Relaxed structures from a DFT study of these cases:
- a single Ru adatom on α-cristobalite SiO2(101) with 4.9 single silanols per nm²
- a 2-atom Ru cluster on α-cristobalite SiO2(101) with 4.9 single silanols per nm²
- a 3-atom Ru cluster on α-cristobalite SiO2(101) with 4.9 single silanols per nm²
- a 4-atom Ru cluster on α-cristobalite SiO2(101) with 4.9 single silanols per nm²
- a 5-atom Ru cluster on α-cristobalite SiO2(101) with 4.9 single silanols per nm²
- a 6-atom Ru cluster on α-cristobalite SiO2(101) with 4.9 single silanols per nm²

They can include metastable forms and reference structures, such as a clean host or a free molecule. Learned potentials proposed many of the starting structures, and made any amorphous part.

A slab (H16O64Ru2Si32, net moment 4 μB), relaxed in rev-vdW-DF2 with the first 40 atoms held:
114
Lattice="12.8567 0 0 -2.0524 12.6918 0 0 0 26.8" pbc="T T F"
H 7.08 2.814 2
H 3.353 5.987 2
H -0.375 9.16 2
H 8.755 12.333 2
H 1.73 0.184 2.474
H 10.859 3.357 2.474
H 7.132 6.53 2.474
H 3.405 9.703 2.474
O 5.86 1.102 3.332
O 2.133 4.275 3.332
O 11.262 7.448 3.332
O 7.535 10.621 3.332
Si 6.589 2.542 3.355
Si 2.862 5.715 3.355
Si -0.866 8.888 3.355
Si 8.264 12.061 3.355
Si 2.254 0.294 3.843
O 9.267 0.518 3.774
Si 11.383 3.467 3.843
O 5.539 3.691 3.774
Si 7.656 6.64 3.843
O 1.812 6.864 3.774
Si 3.929 9.813 3.843
O 10.941 10.037 3.774
O 0 2.816 3.898
O 9.129 5.989 3.898
O 5.402 9.162 3.898
O 1.675 12.335 3.898
Si 5.232 0.017 4.345
O 2.383 1.84 4.29
Si 1.505 3.19 4.345
O 11.512 5.013 4.29
Si 10.634 6.363 4.345
O 7.785 8.186 4.29
Si 6.907 9.536 4.345
O 4.058 11.359 4.29
O 7.806 2.578 4.414
O 4.078 5.75 4.414
O 0.351 8.923 4.414
O 9.48 12.096 4.414
Si 9.106 1.715 4.875
O 10.414 2.677 4.891
Si 5.379 4.887 4.876
O 6.688 5.848 4.89
Si 1.646 8.059 4.871
O 2.96 9.016 4.891
Si 10.784 11.236 4.865
O -0.766 12.198 4.89
O 5.251 0.663 5.838
O 1.528 3.847 5.83
O 10.64 7.016 5.834
O 6.953 10.161 5.846
O 8.912 1.139 6.387
O 5.196 4.293 6.379
O 1.385 7.477 6.365
O 10.6 10.649 6.37
O 0.047 2.186 7.25
Si 4.594 0.419 7.3
Si 0.845 3.607 7.276
O 9.205 5.346 7.296
Si 9.983 6.78 7.291
O 5.423 8.537 7.269
Si 6.26 9.928 7.294
O 1.778 11.671 7.289
O 3.555 1.623 7.642
O -0.189 4.816 7.609
O 8.941 7.98 7.636
O 5.263 11.173 7.598
Si 9.407 1.332 7.932
Si 5.663 4.534 7.929
Si 1.931 7.655 7.892
Si -1.742 10.893 7.899
O 3.393 6.976 8.023
O 10.884 0.703 8.169
O 7.14 3.899 8.194
O -0.288 10.23 8.163
O 9.548 2.91 8.313
O 5.804 6.114 8.262
O 2.107 9.223 8.282
O -1.591 12.466 8.257
O 5.763 0.465 8.435
Si 12.432 1.129 8.405
O 2 3.632 8.422
Si 8.691 4.278 8.416
O 11.152 6.835 8.417
Si 4.903 7.464 8.391
Si 1.269 10.608 8.426
O 7.409 9.932 8.46
Si 3.324 2.76 8.791
Si -0.406 5.929 8.782
Si 8.783 9.126 8.777
Si 5.021 12.256 8.792
O 8.358 0.562 8.91
O 4.607 3.752 8.887
O 0.896 6.894 8.9
O 10.028 10.161 8.868
O 5.024 8.203 9.841
O -0.202 1.8 9.884
O 8.965 4.948 9.92
O 1.481 11.259 9.914
H 0.716 1.764 10.221
O 2.931 2.062 10.224
H 9.905 4.972 10.215
O -0.836 5.196 10.189
O 8.7 8.338 10.234
O 4.656 11.481 10.19
H 4.98 10.565 10.293
H 2.396 11.222 10.257
H -0.391 4.362 10.425
H 3.427 1.273 10.5
H 5.351 7.626 10.597
Ru 7.588 6.346 11.015
H 9 8.818 11.026
Ru 5.956 5.695 12.194

A slab (H16O64Ru2Si32, net moment 4 μB), relaxed in PBEsol with the first 40 atoms held:
114
Lattice="12.8567 0 0 -2.0524 12.6918 0 0 0 26.8" pbc="T T F"
H 7.08 2.814 2
H 3.353 5.987 2
H -0.375 9.16 2
H 8.755 12.333 2
H 1.73 0.184 2.474
H 10.859 3.357 2.474
H 7.132 6.53 2.474
H 3.405 9.703 2.474
O 5.86 1.102 3.332
O 2.133 4.275 3.332
O 11.262 7.448 3.332
O 7.535 10.621 3.332
Si 6.589 2.542 3.355
Si 2.862 5.715 3.355
Si -0.866 8.888 3.355
Si 8.264 12.061 3.355
Si 2.254 0.294 3.843
O 9.267 0.518 3.774
Si 11.383 3.467 3.843
O 5.539 3.691 3.774
Si 7.656 6.64 3.843
O 1.812 6.864 3.774
Si 3.929 9.813 3.843
O 10.941 10.037 3.774
O 0 2.816 3.898
O 9.129 5.989 3.898
O 5.402 9.162 3.898
O 1.675 12.335 3.898
Si 5.232 0.017 4.345
O 2.383 1.84 4.29
Si 1.505 3.19 4.345
O 11.512 5.013 4.29
Si 10.634 6.363 4.345
O 7.785 8.186 4.29
Si 6.907 9.536 4.345
O 4.058 11.359 4.29
O 7.806 2.578 4.414
O 4.078 5.75 4.414
O 0.351 8.923 4.414
O 9.48 12.096 4.414
Si 9.111 1.721 4.86
O 10.414 2.68 4.88
Si 5.38 4.889 4.871
O 6.684 5.85 4.881
Si 1.653 8.066 4.875
O 2.963 9.02 4.88
Si 10.777 11.235 4.867
O -0.769 12.188 4.881
O 5.283 0.629 5.844
O 1.527 3.826 5.836
O 10.661 7.012 5.827
O 6.899 10.177 5.836
O 8.944 1.157 6.373
O 5.194 4.321 6.384
O 1.475 7.534 6.402
O 10.524 10.673 6.368
O 9.157 5.359 7.23
O 1.718 11.666 7.241
Si 4.581 0.379 7.28
O 0.083 2.146 7.269
Si 0.866 3.571 7.29
Si 9.97 6.766 7.265
O 5.471 8.506 7.298
Si 6.254 9.934 7.295
O 3.57 1.612 7.566
O -0.16 4.783 7.623
O 8.949 7.981 7.588
O 5.225 11.134 7.665
Si 9.414 1.406 7.911
Si 5.643 4.505 7.941
Si 11.03 10.852 7.906
Si 1.898 7.741 7.966
O -0.356 10.21 8.066
O 10.867 0.774 8.222
O 7.131 3.928 8.216
O 9.537 2.974 8.287
O 5.736 6.076 8.341
O 3.378 7.137 8.253
O -1.684 12.413 8.316
O 5.722 0.404 8.446
Si 12.431 1.127 8.443
O 2.032 3.6 8.421
Si 8.681 4.343 8.416
O 11.124 6.782 8.405
Si 4.939 7.475 8.441
O 2.007 9.298 8.401
O 7.428 9.99 8.408
Si 1.155 10.684 8.424
O 8.324 0.652 8.849
Si 3.33 2.681 8.769
Si -0.417 5.903 8.775
Si 8.719 9.077 8.768
Si 5.041 12.3 8.773
O 4.609 3.684 8.888
O 0.851 6.908 8.888
O 10.007 10.055 8.894
O 1.274 11.512 9.821
O -0.149 1.817 9.899
O 8.95 5.055 9.866
O 5.249 8.153 9.922
O 2.96 1.875 10.142
H 3.202 0.92 10.165
H 0.788 1.776 10.193
H 9.887 5.025 10.16
O -0.828 5.178 10.185
H 6.208 8.205 10.161
O 8.274 8.317 10.152
O 4.95 11.541 10.246
H 8.639 7.424 10.307
H -0.431 4.307 10.371
H 1.818 11.077 10.568
H 4.692 12.06 11.04
Ru 3.95 9.725 11.066
Ru 2.701 10.314 12.654

A slab (H16O64Ru2Si32, net moment 4 μB), relaxed in rev-vdW-DF2 with the first 40 atoms held:
114
Lattice="12.8567 0 0 -2.0524 12.6918 0 0 0 26.8" pbc="T T F"
H 7.08 2.814 2
H 3.353 5.987 2
H -0.375 9.16 2
H 8.755 12.333 2
H 1.73 0.184 2.474
H 10.859 3.357 2.474
H 7.132 6.53 2.474
H 3.405 9.703 2.474
O 5.86 1.102 3.332
O 2.133 4.275 3.332
O 11.262 7.448 3.332
O 7.535 10.621 3.332
Si 6.589 2.542 3.355
Si 2.862 5.715 3.355
Si -0.866 8.888 3.355
Si 8.264 12.061 3.355
Si 2.254 0.294 3.843
O 9.267 0.518 3.774
Si 11.383 3.467 3.843
O 5.539 3.691 3.774
Si 7.656 6.64 3.843
O 1.812 6.864 3.774
Si 3.929 9.813 3.843
O 10.941 10.037 3.774
O 0 2.816 3.898
O 9.129 5.989 3.898
O 5.402 9.162 3.898
O 1.675 12.335 3.898
Si 5.232 0.017 4.345
O 2.383 1.84 4.29
Si 1.505 3.19 4.345
O 11.512 5.013 4.29
Si 10.634 6.363 4.345
O 7.785 8.186 4.29
Si 6.907 9.536 4.345
O 4.058 11.359 4.29
O 7.806 2.578 4.414
O 4.078 5.75 4.414
O 0.351 8.923 4.414
O 9.48 12.096 4.414
Si 9.109 1.717 4.866
O 10.416 2.679 4.891
Si 5.378 4.886 4.875
O 6.686 5.849 4.891
Si 1.652 8.062 4.878
O 2.964 9.02 4.89
Si 10.776 11.233 4.87
O -0.767 12.189 4.891
O 5.283 0.647 5.843
O 1.526 3.832 5.839
O 10.661 7.015 5.832
O 6.906 10.188 5.836
O 8.923 1.128 6.369
O 5.179 4.299 6.38
O 1.465 7.502 6.396
O 10.515 10.649 6.364
O 9.187 5.338 7.245
O 1.744 11.655 7.231
Si 4.588 0.383 7.283
O 0.102 2.136 7.278
Si 0.87 3.574 7.299
Si 9.98 6.761 7.277
O 5.503 8.486 7.29
Si 6.266 9.929 7.299
O 3.56 1.601 7.595
O -0.167 4.777 7.643
O 8.944 7.967 7.614
O 5.214 11.112 7.677
Si 9.436 1.358 7.899
Si 5.674 4.474 7.927
Si 1.933 7.705 7.949
Si 11.064 10.82 7.891
O -0.323 10.153 8.01
O 10.892 0.697 8.155
O 7.158 3.857 8.153
O 3.414 7.075 8.197
O 9.588 2.93 8.269
O 5.804 6.048 8.32
O -1.623 12.387 8.289
O 5.735 0.408 8.449
Si 12.447 1.08 8.421
O 2.041 3.61 8.432
Si 8.703 4.286 8.401
O 11.137 6.788 8.421
Si 4.971 7.432 8.418
O 2.069 9.271 8.366
O 7.442 9.993 8.415
Si 1.183 10.64 8.392
Si 3.34 2.691 8.789
Si -0.402 5.909 8.795
Si 8.736 9.082 8.786
Si 5.046 12.285 8.786
O 8.351 0.618 8.861
O 4.633 3.68 8.895
O 0.884 6.899 8.896
O 10.041 10.043 8.898
O 1.269 11.45 9.806
O -0.2 1.744 9.904
O 8.913 4.968 9.877
O 5.23 8.106 9.913
H 3.25 0.974 10.248
O 2.983 1.915 10.185
H 9.827 4.924 10.226
O -0.799 5.206 10.223
H 6.171 8.14 10.202
O 8.306 8.352 10.194
H 0.711 1.695 10.256
O 4.934 11.527 10.261
H 8.732 7.506 10.418
H -0.331 4.393 10.479
H 1.763 11.005 10.567
Ru 3.922 9.681 11.15
H 4.779 12.074 11.058
Ru 2.652 10.253 12.748

A slab (H16O64Ru3Si32, net moment 8 μB), relaxed in r2SCAN+rVV10 with the first 40 atoms held:
115
Lattice="12.8567 0 0 -2.0524 12.6918 0 0 0 26.8" pbc="T T F"
H 7.08 2.814 2
H 3.353 5.987 2
H -0.375 9.16 2
H 8.755 12.333 2
H 1.73 0.184 2.474
H 10.859 3.357 2.474
H 7.132 6.53 2.474
H 3.405 9.703 2.474
O 5.86 1.102 3.332
O 2.133 4.275 3.332
O 11.262 7.448 3.332
O 7.535 10.621 3.332
Si 6.589 2.542 3.355
Si 2.862 5.715 3.355
Si -0.866 8.888 3.355
Si 8.264 12.061 3.355
Si 2.254 0.294 3.843
O 9.267 0.518 3.774
Si 11.383 3.467 3.843
O 5.539 3.691 3.774
Si 7.656 6.64 3.843
O 1.812 6.864 3.774
Si 3.929 9.813 3.843
O 10.941 10.037 3.774
O 0 2.816 3.898
O 9.129 5.989 3.898
O 5.402 9.162 3.898
O 1.675 12.335 3.898
Si 5.232 0.017 4.345
O 2.383 1.84 4.29
Si 1.505 3.19 4.345
O 11.512 5.013 4.29
Si 10.634 6.363 4.345
O 7.785 8.186 4.29
Si 6.907 9.536 4.345
O 4.058 11.359 4.29
O 7.806 2.578 4.414
O 4.078 5.75 4.414
O 0.351 8.923 4.414
O 9.48 12.096 4.414
Si 5.374 4.89 4.841
Si 1.653 8.068 4.847
Si 9.104 1.72 4.851
O 10.407 2.675 4.865
O 6.679 5.846 4.867
O 2.957 9.02 4.864
Si 10.78 11.239 4.856
O -0.773 12.192 4.864
O 5.272 0.668 5.819
O 1.519 3.825 5.832
O 10.669 6.979 5.839
O 6.91 10.141 5.843
O 8.913 1.145 6.348
O 5.142 4.269 6.307
O 1.467 7.504 6.346
O 10.59 10.675 6.36
O 0.113 2.119 7.241
O 1.836 11.613 7.185
Si 4.623 0.362 7.26
Si 0.904 3.53 7.293
O 9.24 5.319 7.282
Si 10.036 6.727 7.3
Si 6.325 9.913 7.327
O 5.6 8.469 7.408
O 3.548 1.499 7.64
O -0.111 4.725 7.699
O 9.036 7.942 7.656
O 5.294 11.1 7.685
Si 5.697 4.408 7.815
Si 9.434 1.332 7.87
O 7.175 3.767 7.932
Si 2.006 7.692 7.861
Si -1.73 10.855 7.881
O 3.47 7.039 8.018
O -0.251 10.234 8.041
O 10.897 0.685 8.061
O 5.844 5.969 8.207
O 9.569 2.892 8.278
Si 8.667 4.232 8.329
O 2.146 9.243 8.283
Si 1.288 10.608 8.334
O -1.623 12.412 8.299
O 5.784 0.388 8.383
Si 12.427 1.087 8.373
O 2.079 3.498 8.398
O 11.198 6.7 8.426
Si 5.004 7.331 8.395
O 7.535 9.987 8.399
O 8.394 0.565 8.841
Si 3.397 2.651 8.78
O 4.715 3.578 8.776
Si -0.292 5.914 8.779
O 0.935 6.949 8.808
Si 8.823 9.089 8.782
Si 5.064 12.268 8.788
O 10.124 10.044 8.858
O 12.514 1.788 9.837
O 8.755 4.948 9.791
O 1.454 11.343 9.783
O 5.13 7.827 9.96
H 3.372 0.951 10.246
H 0.524 1.938 10.235
O 3.181 1.901 10.223
O 8.436 8.418 10.213
O -0.362 5.323 10.309
H 6.033 7.983 10.275
H 2.255 11.136 10.278
O 4.736 11.655 10.256
H 12.028 4.49 10.443
H 8.293 4.535 10.526
H 8.941 7.653 10.502
H 5.448 11.278 10.776
Ru 4.009 6.117 11.333
Ru 1.76 5.336 11.396
Ru 3.545 3.862 11.859

A slab (H16O64Ru3Si32, net moment 8 μB), relaxed in r2SCAN+rVV10 with the first 40 atoms held:
115
Lattice="12.8567 0 0 -2.0524 12.6918 0 0 0 26.8" pbc="T T F"
H 7.08 2.814 2
H 3.353 5.987 2
H -0.375 9.16 2
H 8.755 12.333 2
H 1.73 0.184 2.474
H 10.859 3.357 2.474
H 7.132 6.53 2.474
H 3.405 9.703 2.474
O 5.86 1.102 3.332
O 2.133 4.275 3.332
O 11.262 7.448 3.332
O 7.535 10.621 3.332
Si 6.589 2.542 3.355
Si 2.862 5.715 3.355
Si -0.866 8.888 3.355
Si 8.264 12.061 3.355
Si 2.254 0.294 3.843
O 9.267 0.518 3.774
Si 11.383 3.467 3.843
O 5.539 3.691 3.774
Si 7.656 6.64 3.843
O 1.812 6.864 3.774
Si 3.929 9.813 3.843
O 10.941 10.037 3.774
O 0 2.816 3.898
O 9.129 5.989 3.898
O 5.402 9.162 3.898
O 1.675 12.335 3.898
Si 5.232 0.017 4.345
O 2.383 1.84 4.29
Si 1.505 3.19 4.345
O 11.512 5.013 4.29
Si 10.634 6.363 4.345
O 7.785 8.186 4.29
Si 6.907 9.536 4.345
O 4.058 11.359 4.29
O 7.806 2.578 4.414
O 4.078 5.75 4.414
O 0.351 8.923 4.414
O 9.48 12.096 4.414
Si 9.101 1.718 4.845
Si 5.384 4.892 4.842
O 10.407 2.671 4.867
O 6.678 5.856 4.86
Si 1.653 8.065 4.858
O 2.953 9.022 4.863
Si 10.779 11.238 4.855
O -0.775 12.193 4.866
O 5.227 0.669 5.823
O 1.526 3.793 5.846
O 10.645 7.014 5.824
O 6.919 10.198 5.814
O 8.871 1.118 6.326
O 5.241 4.258 6.31
O 1.489 7.495 6.364
O 10.585 10.668 6.357
Si 4.583 0.412 7.278
O 0.049 2.179 7.306
Si 0.876 3.572 7.305
O 9.267 5.347 7.294
Si 10.02 6.778 7.289
O 5.473 8.589 7.292
Si 6.271 9.994 7.271
O 1.782 11.669 7.251
O -0.112 4.808 7.629
O 5.268 11.206 7.619
O 3.528 1.576 7.664
O 8.983 7.961 7.657
Si 9.407 1.315 7.837
Si 5.741 4.534 7.828
Si 1.985 7.699 7.898
Si 11.085 10.86 7.887
O 10.857 0.626 8.002
O 5.871 6.125 8.044
O 7.206 3.894 8.076
O 3.457 7.088 8.142
O -0.298 10.248 8.096
O 9.6 2.882 8.179
Si 5.011 7.449 8.348
O 2.089 9.264 8.279
O -1.663 12.422 8.291
O 5.756 0.47 8.386
Si 12.365 1.082 8.36
O 2.024 3.551 8.445
Si 8.749 4.239 8.354
O 11.204 6.814 8.387
O 7.464 10.019 8.362
Si 1.242 10.632 8.38
O 4.635 3.79 8.725
O 8.367 0.607 8.85
Si 3.402 2.764 8.761
Si -0.343 5.943 8.763
Si 8.747 9.121 8.765
Si 5.026 12.324 8.769
O 0.942 6.915 8.853
O 10.049 10.075 8.855
O 12.493 1.786 9.823
O 1.399 11.318 9.847
O 9.015 4.811 9.877
O 5.295 8.013 9.869
H 6.237 8.172 10.068
H 9.938 4.817 10.18
O -0.734 5.257 10.188
O 8.294 8.495 10.196
H 2.284 11.303 10.235
O 4.663 11.648 10.2
O 3.415 2.186 10.29
H 3.154 1.272 10.442
H -0.15 4.577 10.538
H 8.649 7.668 10.539
H 12.291 1.258 10.599
H 5.288 11.053 10.621
Ru 7.172 4.747 11.344
Ru 5.269 6.152 11.472
Ru 5.004 3.796 11.572

A slab (H16O64Ru3Si32, net moment 8 μB), relaxed in r2SCAN+rVV10 with the first 40 atoms held:
115
Lattice="12.8567 0 0 -2.0524 12.6918 0 0 0 26.8" pbc="T T F"
H 7.08 2.814 2
H 3.353 5.987 2
H -0.375 9.16 2
H 8.755 12.333 2
H 1.73 0.184 2.474
H 10.859 3.357 2.474
H 7.132 6.53 2.474
H 3.405 9.703 2.474
O 5.86 1.102 3.332
O 2.133 4.275 3.332
O 11.262 7.448 3.332
O 7.535 10.621 3.332
Si 6.589 2.542 3.355
Si 2.862 5.715 3.355
Si -0.866 8.888 3.355
Si 8.264 12.061 3.355
Si 2.254 0.294 3.843
O 9.267 0.518 3.774
Si 11.383 3.467 3.843
O 5.539 3.691 3.774
Si 7.656 6.64 3.843
O 1.812 6.864 3.774
Si 3.929 9.813 3.843
O 10.941 10.037 3.774
O 0 2.816 3.898
O 9.129 5.989 3.898
O 5.402 9.162 3.898
O 1.675 12.335 3.898
Si 5.232 0.017 4.345
O 2.383 1.84 4.29
Si 1.505 3.19 4.345
O 11.512 5.013 4.29
Si 10.634 6.363 4.345
O 7.785 8.186 4.29
Si 6.907 9.536 4.345
O 4.058 11.359 4.29
O 7.806 2.578 4.414
O 4.078 5.75 4.414
O 0.351 8.923 4.414
O 9.48 12.096 4.414
Si 1.651 8.063 4.847
Si 9.107 1.72 4.852
O 10.408 2.679 4.864
Si 5.377 4.891 4.85
O 6.679 5.849 4.866
O 2.953 9.019 4.867
Si 10.777 11.237 4.854
O -0.775 12.192 4.865
O 5.269 0.658 5.824
O 1.531 3.832 5.828
O 10.662 7.011 5.824
O 6.898 10.194 5.819
O 5.178 4.306 6.343
O 1.475 7.443 6.333
O 10.566 10.651 6.344
O 8.934 1.148 6.35
O 9.184 5.386 7.25
Si 4.601 0.473 7.278
O 0.099 2.204 7.299
Si 0.887 3.614 7.288
Si 9.985 6.79 7.268
O 5.478 8.59 7.318
Si 6.262 10.013 7.289
O 1.678 11.802 7.274
O 3.63 1.729 7.577
O -0.107 4.851 7.615
O 8.988 8.011 7.603
O 5.255 11.217 7.645
Si 1.977 7.752 7.838
Si 9.43 1.384 7.876
Si 5.69 4.536 7.862
Si 11.085 10.86 7.867
O 10.894 0.754 8.118
O 7.154 3.904 8.083
O 3.426 7.103 8.131
O 2.105 9.334 8.077
O -0.306 10.214 8.052
O 9.569 2.959 8.22
O 5.833 6.117 8.179
O -1.633 12.43 8.217
Si 1.222 10.67 8.338
O 5.749 0.467 8.415
Si 12.441 1.111 8.392
O 2.048 3.661 8.416
Si 8.691 4.305 8.358
O 11.147 6.792 8.4
Si 4.979 7.465 8.36
O 7.459 10.027 8.372
Si -0.367 5.973 8.745
Si 8.752 9.139 8.746
O 8.363 0.66 8.84
Si 3.381 2.807 8.759
O 0.89 7.029 8.835
Si 5.047 12.345 8.808
O 4.641 3.82 8.861
O 10.05 10.097 8.853
O 8.866 4.966 9.836
O 1.485 11.296 9.808
O -0.207 1.717 9.884
O 5.194 8.023 9.898
H 0.687 1.666 10.243
O 3.045 2.065 10.166
O -0.623 5.331 10.215
H 6.108 8.202 10.179
O 8.332 8.425 10.15
H 9.681 4.766 10.308
O 4.944 11.71 10.284
H 3.543 1.274 10.396
H 8.804 7.631 10.421
H -0.028 4.646 10.533
H 1.562 10.639 10.545
H 4.143 11.245 10.565
Ru 1.155 8.004 11.031
Ru 3.476 8.625 11.297
Ru 1.85 9.326 12.833

A slab (H16O64Ru3Si32, net moment 8 μB), relaxed in r2SCAN+rVV10 with the first 40 atoms held:
115
Lattice="12.8567 0 0 -2.0524 12.6918 0 0 0 26.8" pbc="T T F"
H 7.08 2.814 2
H 3.353 5.987 2
H -0.375 9.16 2
H 8.755 12.333 2
H 1.73 0.184 2.474
H 10.859 3.357 2.474
H 7.132 6.53 2.474
H 3.405 9.703 2.474
O 5.86 1.102 3.332
O 2.133 4.275 3.332
O 11.262 7.448 3.332
O 7.535 10.621 3.332
Si 6.589 2.542 3.355
Si 2.862 5.715 3.355
Si -0.866 8.888 3.355
Si 8.264 12.061 3.355
Si 2.254 0.294 3.843
O 9.267 0.518 3.774
Si 11.383 3.467 3.843
O 5.539 3.691 3.774
Si 7.656 6.64 3.843
O 1.812 6.864 3.774
Si 3.929 9.813 3.843
O 10.941 10.037 3.774
O 0 2.816 3.898
O 9.129 5.989 3.898
O 5.402 9.162 3.898
O 1.675 12.335 3.898
Si 5.232 0.017 4.345
O 2.383 1.84 4.29
Si 1.505 3.19 4.345
O 11.512 5.013 4.29
Si 10.634 6.363 4.345
O 7.785 8.186 4.29
Si 6.907 9.536 4.345
O 4.058 11.359 4.29
O 7.806 2.578 4.414
O 4.078 5.75 4.414
O 0.351 8.923 4.414
O 9.48 12.096 4.414
Si 9.108 1.719 4.842
Si 1.651 8.065 4.85
Si 10.777 11.236 4.848
O 10.409 2.675 4.865
Si 5.376 4.891 4.854
O 6.679 5.846 4.863
O 2.951 9.025 4.864
O -0.775 12.191 4.866
O 5.26 0.639 5.836
O 1.506 3.847 5.82
O 10.684 7.002 5.823
O 6.91 10.181 5.828
O 8.947 1.102 6.326
O 5.171 4.308 6.346
O 1.47 7.485 6.343
O 10.561 10.653 6.339
Si 4.614 0.422 7.295
O 0.154 2.187 7.308
Si 0.893 3.633 7.293
O 9.167 5.429 7.264
Si 10.029 6.794 7.28
O 5.534 8.521 7.305
Si 6.303 9.942 7.303
O 1.757 11.712 7.309
O 3.617 1.641 7.632
O 9.051 8.04 7.588
O -0.142 4.806 7.67
O 5.287 11.149 7.679
Si 9.476 1.4 7.824
Si 5.714 4.504 7.863
Si 1.984 7.689 7.866
Si 11.096 10.841 7.853
O 7.179 3.85 8.018
O -0.3 10.175 8.018
O 10.926 0.738 8.086
O 9.607 2.977 8.086
O 3.455 7.065 8.069
O 5.846 6.07 8.231
O 2.106 9.26 8.241
O -1.59 12.412 8.206
Si 8.704 4.303 8.33
Si 1.221 10.601 8.35
O 5.783 0.415 8.418
Si 12.475 1.081 8.351
O 2.096 3.667 8.368
O 11.184 6.78 8.409
Si 4.992 7.434 8.388
O 7.49 9.994 8.396
O 8.396 0.676 8.804
Si 3.388 2.786 8.759
Si -0.339 5.95 8.818
O 0.935 6.947 8.835
Si 8.796 9.119 8.767
Si 5.096 12.323 8.771
O 4.689 3.735 8.854
O 10.069 10.119 8.868
O 8.938 4.931 9.802
O 1.386 11.278 9.829
O -0.198 1.658 9.886
O 5.119 8.044 9.884
H 0.705 1.86 10.179
O 2.972 2.1 10.178
H 6.008 8.141 10.245
O 8.45 8.38 10.17
O -0.44 5.345 10.306
O 5.105 11.819 10.314
H 8.877 7.536 10.358
H 3.505 1.366 10.497
H 9.04 4.271 10.536
H 11.648 4.82 10.579
H 1.061 10.772 10.577
H 4.419 11.229 10.634
Ru 8.618 1.44 11.176
Ru 10.887 2.272 11.222
Ru 9.297 3.012 12.783

A slab (H16O64Ru3Si32, net moment 6 μB), relaxed in r2SCAN+rVV10 with the first 40 atoms held:
115
Lattice="12.8567 0 0 -2.0524 12.6918 0 0 0 26.8" pbc="T T F"
H 7.08 2.814 2
H 3.353 5.987 2
H -0.375 9.16 2
H 8.755 12.333 2
H 1.73 0.184 2.474
H 10.859 3.357 2.474
H 7.132 6.53 2.474
H 3.405 9.703 2.474
O 5.86 1.102 3.332
O 2.133 4.275 3.332
O 11.262 7.448 3.332
O 7.535 10.621 3.332
Si 6.589 2.542 3.355
Si 2.862 5.715 3.355
Si -0.866 8.888 3.355
Si 8.264 12.061 3.355
Si 2.254 0.294 3.843
O 9.267 0.518 3.774
Si 11.383 3.467 3.843
O 5.539 3.691 3.774
Si 7.656 6.64 3.843
O 1.812 6.864 3.774
Si 3.929 9.813 3.843
O 10.941 10.037 3.774
O 0 2.816 3.898
O 9.129 5.989 3.898
O 5.402 9.162 3.898
O 1.675 12.335 3.898
Si 5.232 0.017 4.345
O 2.383 1.84 4.29
Si 1.505 3.19 4.345
O 11.512 5.013 4.29
Si 10.634 6.363 4.345
O 7.785 8.186 4.29
Si 6.907 9.536 4.345
O 4.058 11.359 4.29
O 7.806 2.578 4.414
O 4.078 5.75 4.414
O 0.351 8.923 4.414
O 9.48 12.096 4.414
Si 1.651 8.066 4.847
Si 10.774 11.238 4.842
Si 9.106 1.719 4.854
O 10.408 2.677 4.864
Si 5.377 4.891 4.855
O 6.681 5.846 4.864
O 2.954 9.021 4.865
O -0.774 12.185 4.869
O 5.275 0.631 5.835
O 1.497 3.841 5.829
O 10.676 7.019 5.811
O 6.94 10.173 5.83
O 1.465 7.478 6.338
O 10.526 10.648 6.331
O 8.938 1.145 6.353
O 5.189 4.318 6.353
O 9.277 5.322 7.244
Si 4.695 0.377 7.318
O 0.236 2.083 7.284
Si 0.941 3.538 7.313
Si 10.055 6.736 7.263
O 5.633 8.474 7.321
Si 6.362 9.917 7.313
O 1.882 11.645 7.344
O 9.036 7.93 7.633
O 3.664 1.569 7.667
O 5.339 11.099 7.705
O -0.136 4.661 7.775
Si 2.041 7.654 7.841
Si -1.694 10.81 7.8
Si 9.491 1.333 7.867
Si 5.746 4.481 7.867
O -0.232 10.146 7.855
O 10.966 0.695 8.027
O 7.223 3.844 8.008
O 3.516 7.025 7.975
O 9.622 2.896 8.256
Si 8.75 4.247 8.345
O 5.894 6.037 8.284
O 11.264 6.76 8.334
O 2.141 9.202 8.272
O -1.576 12.344 8.262
O 5.884 0.414 8.407
Si 12.5 1.04 8.377
O 2.156 3.606 8.371
Si 5.03 7.403 8.381
O 7.582 9.947 8.384
Si 1.26 10.553 8.362
Si 3.445 2.722 8.783
Si -0.284 5.925 8.768
O 1.036 6.833 8.807
Si 8.851 9.044 8.789
Si 5.153 12.263 8.827
O 8.481 0.559 8.853
O 4.738 3.692 8.854
O 10.202 9.991 8.862
O 9.004 4.846 9.836
O -0.237 1.655 9.869
O 5.053 8.016 9.88
O 1.288 11.196 9.85
H 8.661 5.718 10.062
H 0.649 1.778 10.233
O 3.064 2.059 10.217
O 8.599 8.329 10.221
O -0.515 5.491 10.348
H 5.899 8.179 10.307
O 5.013 11.657 10.316
H 3.505 1.241 10.465
H 11.557 4.951 10.517
H 0.727 10.707 10.503
H 4.28 11.061 10.493
H 9.339 8.451 10.87
Ru -1.452 9.605 10.851
Ru -0.604 7.498 11.554
Ru -0.669 9.238 13.005
